Relaxed surfaces of TiC (Fm-3m)

Miller indices refer to the conventional cell with roughly a = 4.3 Å. A slab's termination, or an adsorbate's site, needn't be the most stable one. Unless it was free, the lattice is the bulk crystal's, which may come from another functional.

A (100) slab with Ti2 beyond the crystal's formula (C12Ti14), relaxed in r2SCAN:
26
Lattice="3.0602 0 0 0 6.1203 0 0 0 27.6832" pbc="T T F"
C 1.53 4.59 7.314
Ti 0 3.174 7.457
Ti 0 6.007 7.457
C 0 0.013 9.467
C 0 3.047 9.467
Ti 1.53 1.53 9.617
Ti 1.53 4.59 9.584
C 1.53 1.53 11.659
Ti 0 3.069 11.715
C 1.53 4.59 11.67
Ti 0 6.112 11.715
C 0 0.003 13.842
Ti 1.53 1.53 13.842
C 0 3.057 13.842
Ti 1.53 4.59 13.842
C 1.53 1.53 16.024
Ti 0 3.069 15.968
C 1.53 4.59 16.013
Ti 0 6.112 15.968
Ti 1.53 1.53 18.066
Ti 1.53 4.59 18.1
C 0 0.013 18.216
C 0 3.047 18.216
Ti 0 3.174 20.226
Ti 0 6.007 20.226
C 1.53 4.59 20.369
